Relaxed surfaces of ZnNiB2O6 (R-3)

Miller indices refer to the conventional cell with roughly a = 4.5 Å, c = 14.3 Å. A slab's termination, or an adsorbate's site, needn't be the most stable one. Unless it was free, the lattice is the bulk crystal's, which may come from another functional.

A (2-1-16) slab (14 B, 7 Ni, 42 O and 7 Zn atoms), relaxed in r2SCAN:
70
Lattice="7.0893 0 0 -2.9017 7.3002 0 0 0 25.2874" pbc="T T F"
O 5.687 3.162 6.933
O -1.46 4.648 6.951
O 0.62 0.955 7.178
B 1.76 0.498 7.691
O 2.413 4.013 7.722
O 3.015 1.029 7.831
Zn 3.869 2.838 7.776
Ni -0.021 2.557 8.047
B -0.912 5.088 8.138
O 1.505 6.132 8.108
B 2.388 5.135 8.445
O -1.093 6.471 8.465
O -0.327 4.18 8.948
Ni 0.706 7.254 9.3
O 0.842 1.716 9.416
O 5.221 0.927 9.494
O 3.316 5.422 9.485
Zn 4.052 7.23 9.545
O 4.367 3.076 9.774
B 1.882 2.093 10.203
B 5.197 2.098 10.25
O 2.749 1.115 10.596
O 1.912 3.402 10.619
O 0.963 6.075 10.722
Zn 0.007 4.236 10.98
Ni 3.54 4.243 10.963
O 6.1 2.36 11.244
O -1.881 5.076 11.306
O -2.666 7.284 11.5
B 1.871 6.361 11.709
B -1.848 6.28 11.962
O 2.687 5.376 12.197
O 4.806 0.313 12.28
O 3.793 3.048 12.389
Zn 2.902 1.153 12.644
Ni 6.446 1.153 12.644
O -0.891 6.559 12.898
O 0.997 1.994 13.007
O 0.215 4.231 13.09
B 4.75 3.327 13.326
B 1.03 3.246 13.579
O 5.568 2.323 13.788
O 4.783 4.531 13.981
O 3.891 7.247 14.044
Ni -0.638 5.364 14.325
Zn 2.895 5.371 14.307
O 1.938 3.532 14.566
O 3.055 1.192 14.691
O 0.989 6.205 14.669
B 0.607 0.208 15.037
B 3.922 0.214 15.085
O -1.465 6.531 15.513
Zn 5.94 2.377 15.743
O 0.583 1.38 15.793
O -0.414 4.185 15.803
O 4.962 0.591 15.871
Ni 2.196 2.353 15.988
O 3.229 5.427 16.339
O 3.995 3.136 16.823
B 0.514 4.472 16.843
B 3.813 4.519 17.149
O 1.397 3.475 17.179
Ni 2.922 7.05 17.24
O 2.789 1.277 17.457
Zn -0.967 6.769 17.511
B 4.044 1.809 17.597
O 0.489 5.594 17.566
O 5.183 1.352 18.109
O 4.362 4.959 18.337
O 4.304 6.445 18.354

A (10-17) slab (24 B, 12 Ni, 72 O and 12 Zn atoms), relaxed in r2SCAN:
120
Lattice="4.5355 0 0 0 20.6716 0 0 0 24.8866" pbc="T T F"
O 3.696 0.439 6.974
O 1.332 1.292 7.241
O 3.577 11.338 7.357
B 4.51 1.384 7.455
Zn 2.226 2.882 7.634
O 0.709 17.784 7.705
O 1.974 5.972 7.773
O 2.832 7.154 7.821
O 4.045 2.598 8
O 1.952 13.069 7.981
Ni 2.311 20.49 7.965
Ni 4.447 9.973 8.082
O 0.781 8.343 8.223
B 2.936 12.177 8.164
B 0.098 18.851 8.197
O 3.232 18.916 8.215
B 2.132 8.294 8.277
O 3.803 14.574 8.7
O 2.858 9.309 8.779
Zn 2.225 17.284 8.83
O 0.771 19.906 8.816
O 1.46 4.047 8.856
Zn 0.012 6.68 9.03
B 2.244 5.218 9.13
O 3.644 4.965 9.248
O 1.404 15.469 9.201
B 0.021 15.521 9.294
O 0.815 10.986 9.43
O 2.916 0.652 9.585
O 3.355 12.241 9.592
Ni 2.338 13.929 9.573
Ni 4.529 3.387 9.768
B 0.231 12.146 9.831
O 3.937 16.6 9.884
B 2.284 1.734 10.136
O 0.911 1.791 10.128
O 1.658 6.151 10.052
O 0.859 13.133 10.494
Zn 2.22 10.155 10.626
Zn 0.027 20.62 10.619
O 3.018 2.758 10.669
O 1.522 17.906 10.671
O 3.758 7.457 10.757
O 3.642 18.85 11.135
O 1.341 8.414 11.174
B 4.507 8.492 11.24
B 2.273 18.897 11.237
O 2.918 14.535 11.266
O 0.59 4.104 11.41
Ni 0.005 17.256 11.527
O 3.923 9.677 11.618
Ni 2.251 6.819 11.65
O 1.657 20.016 11.734
B 2.298 15.623 11.826
O 0.922 15.654 11.904
B 4.517 5.196 11.969
O 3.149 5.244 12.115
O 1.526 11.117 12.333
Zn 0.029 13.867 12.338
O 3.037 16.602 12.435
O 3.767 0.7 12.451
Zn 2.238 3.435 12.549
O 0.742 6.185 12.554
O 3.655 12.058 12.771
B 2.287 12.106 12.918
O 1.346 1.648 12.982
B 4.505 1.679 13.061
Ni 0.017 10.483 13.236
O 0.611 17.957 13.152
O 2.88 7.625 13.268
Ni 2.263 0.046 13.36
O 1.677 13.198 13.477
O 3.886 2.767 13.621
B 2.296 8.81 13.647
B 4.531 19.076 13.65
O 0.927 8.887 13.712
O 3.161 19.123 13.752
O 3.046 9.845 14.13
O 3.785 14.543 14.218
O 0.745 20.067 14.216
Zn 0.047 7.147 14.261
Zn 2.241 17.354 14.267
O 1.408 4.169 14.392
O 0.61 11.151 14.835
O 1.357 15.511 14.759
B 4.52 15.568 14.751
O 2.867 0.702 15.003
B 2.036 5.156 15.056
Ni 2.275 13.915 15.118
Ni 4.465 3.373 15.314
O 3.448 5.061 15.295
O 3.887 16.649 15.302
O 1.452 6.316 15.456
B 2.247 1.781 15.593
O 3.159 12.337 15.638
O 0.864 1.833 15.685
B 0.024 12.084 15.756
Zn 2.256 10.622 15.857
O 0.807 13.255 16.03
Zn 0.043 0.018 16.057
O 3.946 7.993 16.108
O 1.497 18.068 16.071
O 3 2.728 16.187
B 0.136 9.008 16.609
B 3.867 5.124 16.723
O 1.487 8.959 16.663
B 2.169 19.122 16.69
O 3.571 19.058 16.671
Ni 2.356 7.329 16.805
O 0.315 4.233 16.905
O 2.758 14.704 16.886
Ni 4.493 17.483 16.921
O 3.971 10.147 17.066
O 0.294 11.329 17.114
O 1.559 20.19 17.181
Zn 0.041 14.419 17.252
B 2.293 15.918 17.431
O 3.227 5.964 17.53
O 0.935 16.01 17.646
O 3.107 16.863 17.913

A (10-14) slab (8 B, 4 Ni, 24 O and 4 Zn atoms), relaxed in r2SCAN:
40
Lattice="4.5355 0 0 0 7.0893 0 0 0 23.713" pbc="T T F"
O 0.679 6.345 7.036
O 3.74 2.755 7.204
B 0.089 0.208 7.746
O 3.218 0.302 7.766
O 1.368 3.572 7.785
B 4.527 3.595 7.931
Zn 2.192 5.506 7.938
Ni 2.323 1.933 7.965
O 0.781 1.072 8.6
O 3.902 4.54 8.745
O 2.898 2.211 9.673
O 1.503 5.679 9.865
B 2.25 3.17 10.436
Zn 0.034 1.261 10.504
O 0.887 3.183 10.495
Ni 4.52 4.827 10.516
O 3.629 6.478 10.534
B 2.261 6.501 10.66
O 3.019 3.958 11.245
O 1.659 0.368 11.437
O 0.609 5.105 12.276
O 3.785 1.515 12.468
B 0.007 6.062 13.053
Ni 2.283 0.647 13.197
O 1.381 2.29 13.218
Zn 2.234 4.212 13.209
O 3.174 6.085 13.179
B 0.018 2.304 13.277
O 0.764 6.884 13.848
O 3.905 3.262 14.04
O 2.901 0.934 14.968
O 1.487 4.401 15.113
Ni 4.48 3.54 15.748
B 2.277 1.878 15.782
Zn 0.076 7.057 15.775
O 0.9 1.901 15.928
O 3.586 5.172 15.947
B 2.179 5.265 15.967
O 3.063 2.718 16.509
O 1.589 6.218 16.677

A (11-26) slab (14 B, 7 Ni, 42 O and 7 Zn atoms), relaxed in r2SCAN:
70
Lattice="7.0893 0 0 -2.9017 7.3002 0 0 0 25.6992" pbc="T T F"
O 4.013 0.741 7.204
O 3.727 5.703 7.194
O 3.615 4.305 7.289
B 3.023 1.287 7.876
O -0.533 5.332 7.922
Ni -2.014 6.528 7.953
O 1.776 0.809 8.128
O 0.443 3.22 8.109
Zn 1.281 6.25 8.073
B 2.981 3.943 8.478
B -0.549 4.021 8.459
O 3.176 2.565 8.727
O 2.299 4.851 9.21
O 5.561 3.676 9.404
O 4.063 0.267 9.64
Ni 4.869 1.937 9.573
Zn 1.059 2.045 9.561
O -2.477 6.256 9.749
O 6.453 1.029 9.751
B 3.637 7.052 10.27
B 0.258 7.162 10.578
O 0.257 5.812 10.851
O 2.222 0.753 11.021
O 1.018 3.335 11.09
Zn -1.618 4.941 11.111
Ni 1.945 4.972 11.168
O 2.854 6.624 11.305
O 4.619 2.038 11.54
O 3.568 4.103 11.451
B 3.613 2.832 11.992
B 0.253 2.929 12.166
O 0.276 1.613 12.555
O -0.681 3.799 12.675
O -1.797 6.376 12.706
Ni 1.929 0.767 12.85
Zn 5.473 0.767 12.85
O 2.752 2.458 12.993
O 1.637 5.035 13.025
O 0.679 7.221 13.144
B 0.702 5.904 13.534
B 4.432 6.001 13.708
O 4.477 4.73 14.248
O 3.426 6.796 14.159
O 5.191 2.21 14.394
Ni -0.989 3.862 14.532
Zn 2.574 3.892 14.588
O -0.062 5.499 14.61
O 1.636 0.781 14.678
O 0.699 3.022 14.848
B 0.698 1.671 15.121
B 4.409 1.781 15.429
O 4.494 0.505 15.948
O 3.433 2.578 15.95
O -0.206 1.266 16.06
Zn -0.103 6.788 16.139
Ni 3.176 6.896 16.126
O 2.485 5.157 16.295
O -1.343 3.982 16.489
O -2.221 6.269 16.972
B 1.505 4.812 17.24
B 5.064 4.891 17.221
O 2.082 0.724 17.571
Zn -0.325 2.583 17.627
O 0.513 5.613 17.591
Ni 2.969 2.305 17.746
B 0.835 0.247 17.823
O 1.489 3.502 17.777
O 4.431 4.528 18.41
O -0.156 0.793 18.495
O 4.318 3.131 18.505
